Relaxed point defects in Sc2O3 (C2/m)

Each is one defect in a periodic cell, named by the atoms that it adds and removes. Nearby atoms may have rearranged, and its site needn't be the most stable one. Unless it was free, the lattice is the bulk crystal's, which may come from another functional.

One O vacancy (O44Sc30, charge +2), loosely relaxed in r2SCAN:
74
Lattice="5.1518 1.5961 7.8576 1.4704 6.3842 -7.8585 -6.6222 7.9803 0.0008" pbc="T T T"
O -5.117 14.352 -7.777
Sc -2.79 11.182 -6.788
Sc 0.756 7.92 -6.303
O -3.863 12.751 -5.701
O 0.556 9.552 -5.147
O -1.824 8.012 -4.968
O -1.796 11.186 -4.91
O 0.648 6.363 -4.847
Sc 2.767 6.376 -4.178
Sc -4.082 11.169 -4.018
Sc -1.289 6.374 -3.924
Sc -1.077 9.568 -3.819
Sc -1.038 12.761 -3.82
O -3.236 9.55 -2.996
O 3.121 7.916 -2.917
O -3.427 12.808 -2.939
O 0.936 3.126 -2.65
O 0.924 9.655 -2.668
O -1.124 4.883 -2.31
O -1.116 7.874 -2.315
O -1.278 11.225 -2.202
O -1.292 14.381 -2.22
Sc 0.669 8.146 -1.353
Sc -5.983 9.522 -1.409
Sc 0.679 11.249 -1.443
Sc 0.646 4.611 -1.309
Sc -2.286 6.378 -1.126
Sc 4.246 7.964 -1.084
Sc -2.357 9.621 -1.085
Sc -2.343 12.789 -1.063
O 2.359 4.767 -0.269
O -4.245 6.371 -0.331
O 2.35 7.991 -0.271
O -4.268 9.6 -0.305
O 2.357 11.169 -0.28
O 0.064 6.387 -0.093
O -0.043 3.191 -0.018
O 0.002 9.571 -0.034
O -0.015 12.791 0.013
O -2.318 4.788 0.212
O -2.32 7.986 0.198
O 4.279 6.402 0.295
O 4.297 9.556 0.289
O -2.339 11.172 0.284
Sc 2.292 6.373 1.037
Sc -4.278 7.971 0.967
Sc 2.368 3.179 1.12
Sc 2.342 9.591 1.074
Sc -0.7 7.986 1.449
Sc -0.674 11.205 1.449
Sc -0.736 4.76 1.493
Sc 5.928 6.394 1.515
O 1.271 1.599 2.161
O 1.221 4.768 2.192
O 1.245 7.992 2.186
O 1.26 11.183 2.197
O -0.932 6.394 2.669
O -0.929 9.582 2.674
O -0.92 12.767 2.716
O 3.275 6.338 2.898
O -3.319 7.987 2.947
O 3.287 3.174 3.006
Sc 1.072 3.192 3.846
Sc 1.059 6.371 3.793
Sc 1.044 9.587 3.806
Sc 4.068 4.795 4.042
Sc -2.489 9.587 4.039
O 1.876 7.982 4.831
O 1.891 4.818 4.888
O -0.542 6.421 5.158
O -0.537 9.565 5.181
O 3.856 3.133 5.658
Sc -0.82 7.979 6.446
Sc 2.802 4.746 6.797

One O vacancy (O44Sc30, charge +1, atomic moments summing to 0.5 μB), loosely relaxed in r2SCAN:
74
Lattice="5.1518 1.5961 7.8576 1.4704 6.3842 -7.8585 -6.6222 7.9803 0.0008" pbc="T T T"
O -5.12 14.362 -7.797
Sc -2.808 11.178 -6.786
Sc 0.768 7.957 -6.351
O -3.883 12.754 -5.678
O 0.545 9.576 -5.169
O 0.613 6.381 -4.966
O -1.831 7.995 -4.938
O -1.835 11.18 -4.895
Sc 2.659 6.378 -4.093
Sc -4.074 11.163 -4.03
Sc -1.216 6.38 -3.865
Sc -1.078 9.574 -3.824
Sc -1.059 12.763 -3.824
O -3.258 9.556 -2.99
O 3.183 7.961 -2.923
O -3.363 12.774 -2.948
O 0.936 3.164 -2.672
O 0.923 9.615 -2.69
O -1.184 7.924 -2.253
O -1.198 4.832 -2.249
O -1.266 11.197 -2.202
O -1.281 14.381 -2.209
Sc 0.725 8.023 -1.455
Sc 0.695 4.736 -1.411
Sc -5.965 9.559 -1.42
Sc 0.681 11.203 -1.447
Sc -2.309 6.38 -1.095
Sc 4.261 7.975 -1.082
Sc -2.332 9.584 -1.084
Sc -2.332 12.775 -1.066
O 2.365 4.774 -0.269
O -4.259 6.377 -0.307
O 2.355 7.984 -0.266
O -4.264 9.587 -0.296
O 2.358 11.17 -0.283
O -0.021 3.216 -0.031
O 0.033 6.383 -0.027
O 0.008 9.545 -0.041
O -0.012 12.777 0.004
O -2.342 4.792 0.249
O -2.344 7.978 0.247
O 4.281 6.396 0.287
O 4.29 9.569 0.279
O -2.34 11.161 0.275
Sc -4.296 7.976 1.019
Sc 2.358 3.182 1.095
Sc 2.317 6.375 1.054
Sc 2.342 9.583 1.069
Sc -0.669 7.975 1.419
Sc -0.675 11.174 1.437
Sc -0.697 4.784 1.452
Sc 5.928 6.392 1.497
O 1.264 1.606 2.178
O 1.246 4.781 2.196
O 1.26 7.985 2.196
O 1.259 11.17 2.193
O -0.939 6.393 2.675
O -0.934 9.567 2.674
O -0.929 12.754 2.694
O 3.296 6.361 2.928
O 3.293 3.178 2.99
O -3.361 7.987 2.987
Sc 1.072 3.199 3.823
Sc 1.061 6.378 3.806
Sc 1.053 9.581 3.81
Sc 4.069 4.79 4.039
Sc -2.506 9.58 4.035
O 1.876 4.806 4.883
O 1.872 7.982 4.852
O -0.54 6.407 5.169
O -0.536 9.573 5.182
O 3.873 3.157 5.655
Sc -0.812 7.98 6.438
Sc 2.822 4.777 6.79

One Sc vacancy (O45Sc29, charge -3), relaxed in r2SCAN:
74
Lattice="5.1518 1.5961 7.8576 1.4704 6.3842 -7.8585 -6.6222 7.9803 0.0008" pbc="T T T"
Sc -2.795 11.309 -6.768
Sc 0.781 7.982 -6.414
O -3.979 12.633 -5.566
O 0.506 6.382 -5.218
O 0.465 9.596 -5.183
O -1.88 7.974 -4.918
O -1.854 11.185 -4.855
Sc 2.75 6.378 -4.25
Sc -4.078 11.181 -4.037
Sc -1.075 6.396 -3.824
Sc -1.112 9.566 -3.821
Sc -1.065 12.765 -3.791
O 3.371 7.974 -2.966
O -3.267 9.543 -3.015
O -3.291 12.744 -2.937
O 0.915 3.168 -2.704
O 0.989 6.38 -2.732
O 0.969 9.59 -2.672
O -1.203 7.968 -2.284
O -1.234 4.811 -2.19
O -1.244 11.149 -2.169
O -1.277 14.325 -2.123
Sc 0.741 4.799 -1.494
Sc 0.715 7.952 -1.481
Sc -5.964 9.555 -1.406
Sc 0.706 11.185 -1.432
Sc -2.41 6.407 -1.075
Sc -2.416 9.556 -1.068
Sc -2.337 12.747 -1.05
Sc 4.327 7.967 -1.035
O -4.281 6.284 -0.379
O -4.292 9.681 -0.392
O 2.35 4.718 -0.25
O 2.371 7.973 -0.287
O 2.366 11.246 -0.256
O 6.4 7.986 -0.098
O -0.049 3.186 -0.008
O 0.136 6.359 0.021
O 0.136 9.604 0.04
O -0.034 12.766 0.002
O -2.207 7.981 0.14
O -2.313 4.837 0.295
O 4.224 6.342 0.318
O 4.232 9.613 0.287
O -2.325 11.127 0.3
Sc 2.289 9.599 1.037
Sc 2.349 3.054 1.081
Sc 2.289 6.356 1.057
Sc -0.653 4.78 1.441
Sc 5.945 6.382 1.436
Sc -0.72 7.98 1.428
Sc -0.667 11.175 1.446
O 1.259 4.772 2.228
O 1.24 7.978 2.187
O 1.251 11.186 2.211
O 1.17 1.732 2.292
O -0.926 6.377 2.675
O -0.938 9.576 2.676
O -1.016 12.753 2.663
O 3.297 3.185 3.002
O 3.255 6.388 2.989
O -3.287 7.97 3.122
Sc 1.102 3.179 3.84
Sc 1.08 6.389 3.81
Sc 1.073 9.577 3.784
Sc 4.05 4.789 4.049
Sc -2.56 9.571 4.062
O 1.866 7.999 4.838
O 1.859 4.826 4.914
O -0.545 6.401 5.171
O -0.547 9.579 5.162
O 3.866 3.23 5.669
Sc -0.793 8.014 6.451
Sc 2.836 4.816 6.815

One Sc vacancy (O45Sc29, charge -2, atomic moments summing to 0.9 μB), loosely relaxed in r2SCAN:
74
Lattice="5.1518 1.5961 7.8576 1.4704 6.3842 -7.8585 -6.6222 7.9803 0.0008" pbc="T T T"
Sc -2.789 11.302 -6.767
Sc 0.787 7.984 -6.416
O -3.969 12.642 -5.569
O 0.513 6.38 -5.22
O 0.468 9.595 -5.187
O -1.875 7.972 -4.903
O -1.849 11.18 -4.859
Sc 2.671 6.379 -4.23
Sc -4.083 11.181 -4.042
Sc -1.074 6.389 -3.826
Sc -1.107 9.56 -3.82
Sc -1.033 12.711 -3.766
O 3.375 7.967 -2.975
O -3.268 9.553 -3.011
O -3.294 12.753 -2.947
O 0.916 3.172 -2.702
O 0.976 6.386 -2.731
O 0.96 9.584 -2.676
O -1.237 4.814 -2.193
O -1.227 7.966 -2.236
O -1.242 11.151 -2.175
O -1.275 14.331 -2.185
Sc 0.735 4.797 -1.491
Sc 0.712 7.957 -1.471
Sc -5.954 9.559 -1.403
Sc 0.711 11.179 -1.428
Sc -2.412 6.39 -1.088
Sc -2.421 9.566 -1.079
Sc -2.348 12.743 -1.053
Sc 4.318 7.979 -1.037
O -4.276 6.297 -0.371
O -4.285 9.66 -0.374
O 2.346 4.72 -0.252
O 2.369 7.977 -0.285
O 2.365 11.241 -0.253
O 6.397 7.973 -0.118
O -0.046 3.184 -0.01
O 0.122 6.372 0.023
O 0.119 9.594 0.04
O -0.045 12.774 -0.016
O -2.238 7.979 0.175
O -2.314 4.833 0.291
O 4.231 6.344 0.293
O 4.238 9.611 0.286
O -2.329 11.131 0.291
Sc 2.299 9.601 1.043
Sc 2.349 3.059 1.084
Sc 2.298 6.356 1.054
Sc -0.653 4.778 1.436
Sc 5.946 6.383 1.424
Sc -0.687 7.979 1.437
Sc -0.672 11.177 1.44
O 1.258 4.777 2.227
O 1.247 7.981 2.193
O 1.25 11.185 2.207
O 1.18 1.721 2.295
O -0.937 6.384 2.675
O -0.947 9.571 2.674
O -1.008 12.756 2.658
O 3.306 3.191 2.996
O 3.265 6.394 2.981
O -3.299 7.968 3.163
Sc 1.097 3.179 3.835
Sc 1.087 6.384 3.813
Sc 1.082 9.581 3.79
Sc 4.056 4.802 4.044
Sc -2.528 9.626 4.08
O 1.86 7.994 4.843
O 1.861 4.819 4.913
O -0.543 6.392 5.171
O -0.545 9.584 5.159
O 3.875 3.225 5.661
Sc -0.778 8.012 6.449
Sc 2.834 4.814 6.813

One interstitial Sc atom (O45Sc31, charge +3), loosely relaxed in r2SCAN:
76
Lattice="5.1518 1.5961 7.8576 1.4704 6.3842 -7.8585 -6.6222 7.9803 0.0008" pbc="T T T"
Sc 0.615 8.054 -6.308
O -3.875 12.784 -5.705
O 0.58 6.376 -5.169
O 0.507 9.699 -5.173
O -1.698 7.993 -4.957
O -1.944 11.275 -4.81
Sc 2.564 6.392 -4.029
Sc -4.063 11.2 -4.009
Sc -1.014 6.407 -3.836
Sc -1.123 9.609 -3.838
Sc -1.082 12.786 -3.497
O 3.311 7.999 -2.992
O -3.288 9.576 -3.012
O -3.347 12.79 -2.888
O 0.886 3.242 -2.713
O 0.914 6.409 -2.712
O 0.882 9.565 -2.719
O -1.302 4.854 -2.165
O -1.309 7.966 -2.183
O -1.307 11.184 -2.15
O -1.247 14.37 -2.132
Sc 0.583 1.687 -1.487
Sc 0.69 4.832 -1.479
Sc 0.678 7.976 -1.475
Sc 0.634 11.105 -1.468
Sc -2.376 6.409 -1.176
Sc 4.242 8.003 -1.098
Sc -2.354 9.57 -1.067
Sc -2.433 12.786 -0.993
O -4.324 9.686 -0.361
O 2.323 8 -0.273
O 2.324 11.102 -0.34
O 2.296 4.814 -0.22
O -4.321 6.405 -0.231
O -0.109 9.575 -0.052
O 0.023 0.048 0
O -0.12 3.24 -0.045
O 0.024 6.418 -0.01
O 0.033 12.731 0.025
O 4.262 9.583 0.241
O 4.257 6.414 0.295
O -2.388 11.18 0.28
O -2.448 4.882 0.383
O -2.444 7.943 0.377
Sc -4.749 8.196 0.865
Sc 1.911 12.594 0.893
Sc 2.344 3.232 1.11
Sc 2.336 6.422 1.097
Sc 2.382 9.557 1.097
Sc -0.569 4.771 1.34
Sc -0.561 8.052 1.34
Sc 5.898 6.384 1.463
Sc -0.811 11.146 1.515
Sc -2.999 6.423 1.729
O 1.19 1.682 2.17
O 1.26 4.84 2.244
O 1.276 8.003 2.234
O 1.216 11.111 2.172
O -1.167 6.419 2.545
O -0.976 9.518 2.681
O -0.932 12.783 2.684
O 3.341 3.205 2.941
O 3.296 6.427 3.005
O -3.418 7.923 3.065
Sc 1.045 3.232 3.84
Sc 0.986 9.6 3.825
Sc 1.135 6.391 3.853
Sc 4.053 4.807 4.035
Sc -2.591 9.588 4.03
O 1.856 4.813 4.898
O 1.681 8.02 4.948
O -0.582 6.351 5.124
O -0.606 9.647 5.151
O 3.833 3.222 5.645
Sc -0.724 8.015 6.322
Sc 2.826 4.829 6.8

One interstitial Sc atom (O45Sc31, charge +2, atomic moments summing to 0.9 μB), loosely relaxed in r2SCAN:
76
Lattice="5.1518 1.5961 7.8576 1.4704 6.3842 -7.8585 -6.6222 7.9803 0.0008" pbc="T T T"
Sc 0.65 8.053 -6.333
O -3.874 12.79 -5.693
O 0.571 6.389 -5.173
O 0.494 9.68 -5.172
O -1.746 7.987 -4.94
O -1.947 11.25 -4.801
Sc 2.57 6.395 -4.03
Sc -4.057 11.197 -4.01
Sc -1.027 6.404 -3.843
Sc -1.13 9.603 -3.833
Sc -1.065 12.782 -3.535
O 3.31 8.004 -2.981
O -3.296 9.572 -3.001
O -3.34 12.79 -2.896
O 0.888 3.24 -2.711
O 0.915 6.409 -2.706
O 0.883 9.569 -2.712
O -1.295 4.848 -2.183
O -1.304 7.97 -2.194
O -1.304 11.186 -2.152
O -1.251 14.37 -2.135
Sc 0.593 1.681 -1.48
Sc 0.683 4.828 -1.471
Sc 0.67 7.978 -1.467
Sc 0.634 11.114 -1.453
Sc -2.374 6.407 -1.184
Sc 4.248 8.001 -1.089
Sc -2.361 9.579 -1.063
Sc -2.414 12.789 -1.003
O -4.319 9.723 -0.365
O 2.324 7.989 -0.278
O 2.33 11.068 -0.349
O 2.305 4.822 -0.234
O -4.308 6.406 -0.231
O 0.021 0.047 0
O -0.114 3.241 -0.04
O 0.009 6.415 -0.009
O -0.097 9.576 -0.041
O 0.027 12.742 0.021
O -2.434 4.857 0.339
O 4.261 6.413 0.296
O -2.437 7.968 0.334
O 4.261 9.575 0.254
O -2.383 11.194 0.29
Sc -4.697 8.207 0.882
Sc 1.961 12.586 0.911
Sc 2.336 3.248 1.108
Sc 2.331 6.418 1.092
Sc 2.365 9.547 1.093
Sc -0.616 4.788 1.367
Sc -0.614 8.033 1.365
Sc 5.913 6.389 1.463
Sc -0.784 11.15 1.5
Sc -3.063 6.42 1.682
O 1.193 1.702 2.184
O 1.251 4.84 2.232
O 1.26 7.991 2.22
O 1.21 11.092 2.189
O -1.138 6.415 2.583
O -0.981 9.532 2.684
O -0.932 12.781 2.683
O 3.321 3.213 2.954
O 3.298 6.422 2.988
O -3.413 7.944 3.08
Sc 1.046 3.229 3.84
Sc 1.099 6.391 3.836
Sc 0.999 9.594 3.822
Sc 4.05 4.813 4.035
Sc -2.592 9.59 4.033
O 1.855 4.82 4.885
O 1.72 8.008 4.919
O -0.576 6.362 5.146
O -0.596 9.634 5.159
O 3.836 3.221 5.649
Sc -0.739 8.015 6.359
Sc 2.817 4.823 6.799

O in place of one Sc atom (O46Sc29, charge +1), loosely relaxed in r2SCAN:
75
Lattice="5.1518 1.5961 7.8576 1.4704 6.3842 -7.8585 -6.6222 7.9803 0.0008" pbc="T T T"
Sc -2.764 11.18 -6.795
Sc 0.802 7.925 -6.357
O -3.856 12.663 -5.732
O 0.305 6.389 -5.169
O 0.499 9.536 -5.163
O -2.01 8.033 -4.912
O -1.841 11.204 -4.871
Sc -4.121 11.183 -4.15
Sc -1.308 6.378 -3.953
Sc -1.119 9.558 -3.841
Sc -0.982 12.771 -3.832
O 2.577 6.227 -3.317
O -3.325 9.597 -2.988
O -3.381 13.029 -2.976
O 3.608 8.125 -2.893
O 0.993 3.194 -2.669
O 0.949 9.541 -2.674
O 1.406 6.324 -2.606
O -1.191 4.859 -2.295
O -1.208 7.902 -2.289
O -1.33 11.214 -2.227
O -1.273 14.309 -2.192
Sc 0.66 11.162 -1.466
Sc -5.903 9.553 -1.433
Sc 0.647 4.677 -1.344
Sc 0.622 8.05 -1.329
Sc -2.361 6.383 -1.119
Sc -2.404 9.566 -1.098
Sc 4.388 7.964 -0.938
Sc -2.208 12.775 -0.931
O 2.399 4.74 -0.313
O -4.276 6.402 -0.269
O 2.382 7.967 -0.322
O -4.286 9.52 -0.252
O 2.321 11.188 -0.307
O -0.112 12.753 -0.053
O -0.028 3.174 -0.041
O 0.059 6.342 -0.041
O 6.527 7.973 -0.002
O 0.033 9.569 -0.004
O -2.324 4.787 0.214
O -2.324 7.965 0.191
O 4.256 9.613 0.308
O -2.334 11.1 0.283
O 4.259 6.366 0.363
Sc 2.255 6.36 1.021
Sc 2.275 9.575 1.033
Sc 2.371 3.164 1.094
Sc -4.278 7.957 1.245
Sc -0.703 4.721 1.444
Sc -0.686 11.207 1.448
Sc 5.959 6.442 1.521
Sc -0.848 7.981 1.57
O 1.296 1.664 2.157
O 1.236 4.695 2.162
O 1.188 7.97 2.151
O 1.246 11.255 2.167
O -0.859 6.283 2.699
O -0.846 9.655 2.716
O -0.94 12.792 2.71
O -2.914 7.976 2.809
O 3.149 6.321 2.942
O 3.354 3.181 2.962
Sc 1.059 3.123 3.773
Sc 1.062 6.336 3.782
Sc 1.048 9.591 3.798
Sc 4.04 4.802 4.022
Sc -2.494 9.567 4.041
O 1.858 4.755 4.863
O 1.802 7.969 4.854
O -0.543 6.373 5.174
O -0.569 9.554 5.194
O 3.896 3.227 5.65
Sc -0.774 7.959 6.436
Sc 2.772 4.763 6.773

O in place of one Sc atom (O46Sc29, charge -1), loosely relaxed in r2SCAN:
75
Lattice="5.1518 1.5961 7.8576 1.4704 6.3842 -7.8585 -6.6222 7.9803 0.0008" pbc="T T T"
Sc -2.798 11.349 -6.781
Sc 0.792 8.001 -6.421
O -4.007 12.644 -5.57
O 0.521 6.386 -5.224
O 0.474 9.614 -5.187
O -1.838 7.995 -4.858
O -1.832 11.203 -4.867
Sc 2.539 6.388 -4.212
Sc -4.099 11.192 -4.05
Sc -1.092 6.37 -3.837
Sc -1.107 9.604 -3.818
Sc -0.997 12.721 -3.775
O 3.356 7.944 -3.009
O -3.252 9.582 -3.005
O -3.331 12.795 -2.975
O 0.901 3.184 -2.707
O 0.907 6.409 -2.742
O 0.914 9.582 -2.679
O -1.257 14.35 -2.343
O -1.26 4.817 -2.187
O -1.258 11.183 -2.191
O -1.316 7.984 -2.025
Sc 0.713 4.789 -1.488
Sc 0.698 7.975 -1.456
Sc -5.956 9.556 -1.407
Sc 0.697 11.193 -1.415
Sc -2.406 6.365 -1.114
Sc 4.308 7.995 -1.074
Sc -2.424 9.598 -1.075
Sc -2.373 12.756 -1.096
O -4.275 6.265 -0.471
O -4.276 9.671 -0.39
O 2.332 4.738 -0.271
O 2.359 8.009 -0.284
O 2.353 11.24 -0.245
O 6.389 7.969 -0.139
O -0.045 3.197 -0.021
O 0.105 6.409 0.035
O 0.029 9.565 0.031
O -0.054 12.784 -0.029
O 4.232 6.358 0.225
O -2.321 4.841 0.29
O 4.249 9.616 0.272
O -2.341 11.163 0.274
O -2.412 7.945 0.506
Sc 2.322 6.358 1.037
Sc 2.335 3.076 1.078
Sc 2.35 9.63 1.07
Sc -0.661 4.795 1.441
Sc 5.926 6.378 1.407
O -3.518 7.578 1.45
Sc -0.534 7.992 1.445
Sc -0.689 11.178 1.447
O 1.264 4.79 2.22
O 1.322 8.001 2.199
O 1.25 11.179 2.21
O 1.168 1.73 2.288
O -0.906 6.414 2.68
O -0.933 9.556 2.676
O -1.01 12.753 2.654
O -3.277 7.952 2.867
O 3.319 3.181 2.971
O 3.303 6.386 2.957
Sc 1.073 3.176 3.826
Sc 1.097 6.374 3.819
Sc 1.099 9.6 3.809
Sc 4.059 4.785 4.033
Sc -2.51 9.644 4.065
O 1.901 7.988 4.816
O 1.859 4.807 4.908
O -0.54 6.37 5.166
O -0.523 9.599 5.155
O 3.878 3.203 5.625
Sc -0.82 8.017 6.427
Sc 2.825 4.822 6.809

O in place of one Sc atom (O46Sc29, charge -3), loosely relaxed in r2SCAN:
75
Lattice="5.1518 1.5961 7.8576 1.4704 6.3842 -7.8585 -6.6222 7.9803 0.0008" pbc="T T T"
Sc -2.735 11.193 -6.77
Sc 0.817 7.973 -6.431
O -3.835 12.676 -5.805
O 0.224 6.418 -5.364
O 0.51 9.558 -5.209
O -1.984 8.058 -4.881
O -1.777 11.199 -4.91
Sc -4.155 11.33 -4.097
Sc -1.172 6.414 -3.876
Sc -1.075 9.6 -3.839
Sc -0.989 12.767 -3.805
O 2.411 5.291 -3.078
O -3.403 9.649 -3.011
O 3.502 8.096 -2.921
O 0.872 3.158 -2.751
O -3.018 12.419 -2.808
O 0.525 6.565 -2.744
O 0.949 9.562 -2.7
O -1.28 4.747 -2.217
O -1.386 8.129 -2.181
O -1.184 11.117 -2.207
O -1.236 14.348 -2.202
Sc 0.795 4.908 -1.669
Sc -5.915 9.609 -1.466
Sc 0.732 11.152 -1.474
Sc 0.586 8.004 -1.428
Sc -2.323 6.423 -1.088
Sc 4.28 8.007 -1.075
Sc -2.423 9.618 -1.142
Sc -2.193 12.796 -0.951
O 2.372 4.809 -0.33
O -4.237 6.412 -0.296
O 2.326 7.993 -0.319
O -4.282 9.559 -0.282
O 2.372 11.224 -0.297
O -0.104 12.774 -0.081
O 0.024 3.199 -0.03
O 0.007 6.418 0.006
O 0.082 9.639 0.046
O -2.342 8.022 0.249
O -2.307 4.824 0.253
O 4.255 6.414 0.307
O 4.246 9.613 0.277
O -2.349 11.155 0.289
Sc 2.315 3.209 1.039
Sc 2.286 6.392 1.024
Sc 2.273 9.595 1.029
Sc -4.29 7.997 1.227
Sc -0.615 4.749 1.372
Sc -0.667 11.205 1.433
Sc 5.964 6.467 1.453
Sc -0.811 7.984 1.564
O 1.307 1.678 2.102
O 1.289 4.767 2.139
O 1.213 7.994 2.168
O 1.259 11.269 2.152
O -0.986 12.832 2.636
O -0.839 6.296 2.706
O -0.873 9.666 2.716
O -2.952 7.955 2.836
O 3.314 3.185 2.96
O 3.184 6.358 2.975
Sc 1.116 3.02 3.828
Sc 1.11 6.339 3.79
Sc 1.074 9.629 3.8
Sc 4.044 4.788 4.031
Sc -2.601 9.566 4.07
O 1.838 4.747 4.868
O 1.848 7.993 4.864
O -0.511 6.402 5.178
O -0.551 9.569 5.181
O 3.928 3.248 5.695
Sc -0.76 8.002 6.426
Sc 2.847 4.803 6.76
O 5.141 1.595 7.844

O in place of one Sc atom (O46Sc29, charge -5), loosely relaxed in r2SCAN:
75
Lattice="5.1518 1.5961 7.8576 1.4704 6.3842 -7.8585 -6.6222 7.9803 0.0008" pbc="T T T"
Sc -2.806 11.41 -6.839
Sc 0.667 8.076 -6.357
O 0.549 6.418 -5.223
O -4.083 12.607 -5.165
O 0.536 9.732 -5.123
O -1.66 8.032 -5.001
O -1.866 11.203 -4.808
Sc 2.704 6.407 -4.176
Sc -1.016 6.431 -3.86
Sc -3.913 11.18 -3.859
Sc -1.045 9.605 -3.773
Sc -1.084 12.806 -3.779
O -3.152 9.466 -2.975
O 3.368 8.022 -2.914
O -3.185 12.779 -2.775
O 0.96 3.185 -2.71
O 1.044 6.374 -2.712
O 0.993 9.582 -2.646
O -1.122 7.938 -2.276
O -1.186 4.813 -2.179
O -1.23 11.103 -2.152
O -1.168 14.418 -2.077
Sc 0.812 4.791 -1.468
Sc 0.773 7.963 -1.451
Sc 0.709 11.222 -1.456
Sc 0.605 1.615 -1.339
Sc -2.281 6.357 -1.157
Sc 4.36 8.064 -1.001
Sc -2.352 9.524 -1.021
Sc -2.222 12.79 -0.94
O -4.268 9.702 -0.439
O 2.413 4.789 -0.201
O 2.404 8.008 -0.225
O 6.241 8.284 -0.078
O 2.224 11.164 -0.119
O -0.146 12.645 -0.076
O 0.12 6.387 -0.021
O -0.005 9.531 -0.007
O 0.124 3.269 0.073
O -2.321 7.875 0.141
O 4.201 9.788 0.23
O -2.353 11.097 0.338
O -2.277 4.849 0.413
O 4.317 6.433 0.369
O -5.187 6.693 0.426
Sc 2.297 3.053 1.052
Sc 2.387 6.389 1.109
Sc 2.329 9.61 1.119
Sc -0.416 14.486 1.338
Sc -0.58 4.861 1.438
Sc -0.754 8.026 1.392
Sc -0.689 11.226 1.474
O 1.229 8.031 2.188
O 1.124 1.749 2.307
O 1.302 4.874 2.254
O 1.223 11.17 2.294
O -1.146 12.808 2.549
O -0.952 6.451 2.62
O -0.987 9.587 2.697
O 3.245 3.189 3.012
O 3.245 6.44 3.034
O -3.331 8.009 3.161
Sc 1.103 3.204 3.818
Sc 1.091 6.453 3.839
Sc 1.02 9.632 3.8
Sc 4.083 4.802 4.02
Sc -2.58 9.592 4.103
O 1.993 8.13 4.702
O 1.793 4.84 4.888
O -0.661 6.361 5.041
O -0.485 9.616 5.221
O 3.87 3.32 5.622
Sc -0.613 7.951 6.435
O 1.182 6.918 6.697
Sc 2.603 4.996 6.774

O in place of one Sc atom (O46Sc29, charge -2, atomic moments summing to 0.9 μB), loosely relaxed in r2SCAN:
75
Lattice="5.1518 1.5961 7.8576 1.4704 6.3842 -7.8585 -6.6222 7.9803 0.0008" pbc="T T T"
Sc -2.732 11.18 -6.778
Sc 0.827 7.957 -6.42
O -3.834 12.656 -5.821
O 0.278 6.41 -5.315
O 0.519 9.542 -5.186
O -1.967 8.037 -4.871
O -1.774 11.202 -4.901
Sc -4.18 11.235 -4.14
Sc -1.128 6.406 -3.851
Sc -1.084 9.588 -3.837
Sc -0.955 12.775 -3.819
O 2.533 5.443 -3.506
O -3.394 9.645 -2.992
O -3.119 12.603 -2.95
O 3.5 8.103 -2.896
O 0.923 3.243 -2.712
O 0.651 6.451 -2.662
O 0.921 9.563 -2.691
O -1.324 4.762 -2.201
O -1.343 8.068 -2.196
O -1.255 11.17 -2.212
O -1.244 14.343 -2.201
Sc 0.64 4.849 -1.483
Sc -5.89 9.615 -1.481
Sc 0.689 11.154 -1.461
Sc 0.62 7.992 -1.422
Sc -2.36 6.412 -1.085
Sc 4.302 8.017 -1.06
Sc -2.399 9.598 -1.112
Sc -2.206 12.808 -0.964
O 2.38 4.833 -0.386
O -4.253 6.402 -0.29
O 2.339 8.003 -0.3
O -4.274 9.552 -0.279
O 2.343 11.206 -0.299
O -0.117 12.768 -0.075
O 0.045 3.223 -0.011
O 0.002 6.396 0.029
O 6.597 7.984 -0.022
O 0.024 9.618 0.031
O -2.347 8.003 0.244
O -2.31 4.804 0.258
O 4.259 6.407 0.312
O 4.258 9.625 0.286
O -2.363 11.167 0.281
Sc 2.308 3.213 1.033
Sc 2.29 6.399 1.031
Sc 2.298 9.588 1.047
Sc -4.287 7.995 1.232
Sc -0.65 4.747 1.432
Sc -0.687 11.193 1.43
Sc 5.96 6.456 1.461
Sc -0.811 7.993 1.558
O 1.313 1.679 2.102
O 1.294 4.778 2.123
O 1.214 8.003 2.169
O 1.254 11.256 2.162
O -0.822 6.308 2.72
O -0.871 9.663 2.72
O -0.967 12.809 2.658
O -2.945 7.955 2.832
O 3.321 3.194 2.955
O 3.204 6.372 2.985
Sc 1.116 3.018 3.835
Sc 1.118 6.346 3.8
Sc 1.076 9.605 3.807
Sc 4.037 4.79 4.026
Sc -2.608 9.572 4.061
O 1.839 4.743 4.857
O 1.836 7.993 4.872
O -0.512 6.389 5.189
O -0.554 9.575 5.181
O 3.951 3.275 5.687
Sc -0.767 8 6.424
Sc 2.805 4.792 6.754
